Relaxed surfaces of NiB (Cmcm)

Miller indices refer to the conventional cell with roughly a = 2.9 Å, b = 7.3 Å, c = 3.0 Å. A slab's termination, or an adsorbate's site, needn't be the most stable one. Unless it was free, the lattice is the bulk crystal's, which may come from another functional.

A (111) slab with C added as an adsorbate (16 B, 1 C and 16 Ni atoms), relaxed in RPBE with the first 16 atoms held:
33
Lattice="2.8857 4.0762 0 -5.1005 4.0762 0 0 0 20.8186" pbc="T T F"
B -4.082 3.839 5.82
B -0.088 3.839 5.82
Ni 0.966 1.876 5.983
Ni -0.142 5.952 5.983
B -1.047 2.443 6.299
Ni -2.134 4.311 6.287
Ni 1.859 4.311 6.287
B -2.154 6.519 6.299
B -0.132 1.607 7.701
B -1.239 5.684 7.701
Ni -4.104 3.781 7.957
Ni -0.111 3.781 7.957
Ni -2.11 2.149 8.385
Ni -3.217 6.226 8.385
B -2.119 4.329 8.504
B 1.874 4.329 8.504
B -1.192 3.481 9.804
Ni -0.121 1.599 9.911
Ni -1.207 5.66 9.937
B -2.328 7.601 9.854
Ni -3.225 4.049 10.351
Ni 0.789 4.053 10.402
B -2.108 2.085 10.563
B -3.196 6.221 10.586
Ni -1.253 3.486 11.919
B -2.214 5.348 11.954
Ni -2.292 7.514 12.003
Ni 0.928 1.656 12.289
Ni -0.207 5.877 12.298
B -3.219 3.908 12.45
B 0.679 3.962 13.047
B -1.092 1.493 13.171
C -0.211 2.728 13.452

A (111) slab with C added as an adsorbate (16 B, 1 C and 16 Ni atoms), relaxed in RPBE with the first 16 atoms held:
33
Lattice="2.8857 4.0762 0 -5.1005 4.0762 0 0 0 20.8186" pbc="T T F"
B -4.082 3.839 5.82
B -0.088 3.839 5.82
Ni 0.966 1.876 5.983
Ni -0.142 5.952 5.983
B -1.047 2.443 6.299
Ni -2.134 4.311 6.287
Ni 1.859 4.311 6.287
B -2.154 6.519 6.299
B -0.132 1.607 7.701
B -1.239 5.684 7.701
Ni -4.104 3.781 7.957
Ni -0.111 3.781 7.957
Ni -2.11 2.149 8.385
Ni -3.217 6.226 8.385
B -2.119 4.329 8.504
B 1.874 4.329 8.504
B -1.215 3.479 9.831
B -2.308 7.578 9.801
Ni -0.097 1.589 9.929
Ni -1.218 5.664 9.928
Ni 0.763 4.05 10.346
Ni -3.186 4.055 10.421
B -2.098 2.102 10.577
B -3.202 6.223 10.575
B -1.143 1.231 12.028
Ni -1.227 3.351 12.049
B -2.24 5.509 12.005
Ni -2.319 7.582 11.982
Ni 0.776 1.881 12.328
Ni -0.245 5.636 12.293
B 0.786 3.883 12.516
C -2.981 4.503 12.8
B -3.49 3.203 13.146

A (111) slab (16 B and 16 Ni atoms), relaxed in RPBE with the first 16 atoms held:
32
Lattice="2.8857 4.0762 0 -5.1005 4.0762 0 0 0 20.8186" pbc="T T F"
B -4.082 3.839 5.82
B -0.088 3.839 5.82
Ni 0.966 1.876 5.983
Ni -0.142 5.952 5.983
B -1.047 2.443 6.299
Ni -2.134 4.311 6.287
Ni 1.859 4.311 6.287
B -2.154 6.519 6.299
B -0.132 1.607 7.701
B -1.239 5.684 7.701
Ni -4.104 3.781 7.957
Ni -0.111 3.781 7.957
Ni -2.11 2.149 8.385
Ni -3.217 6.226 8.385
B -2.119 4.329 8.504
B 1.874 4.329 8.504
B -1.203 3.484 9.815
B -2.311 7.56 9.815
Ni -0.106 1.589 9.934
Ni -1.214 5.664 9.935
Ni -3.211 4.032 10.362
Ni 0.783 4.032 10.363
B -2.083 2.131 10.621
B -3.19 6.206 10.621
B -1.171 1.296 12.024
Ni -1.191 3.503 12.034
B -2.277 5.371 12.023
Ni -2.299 7.58 12.033
Ni 0.809 1.862 12.336
Ni -0.298 5.938 12.338
B -3.237 3.976 12.501
B 0.756 3.975 12.499
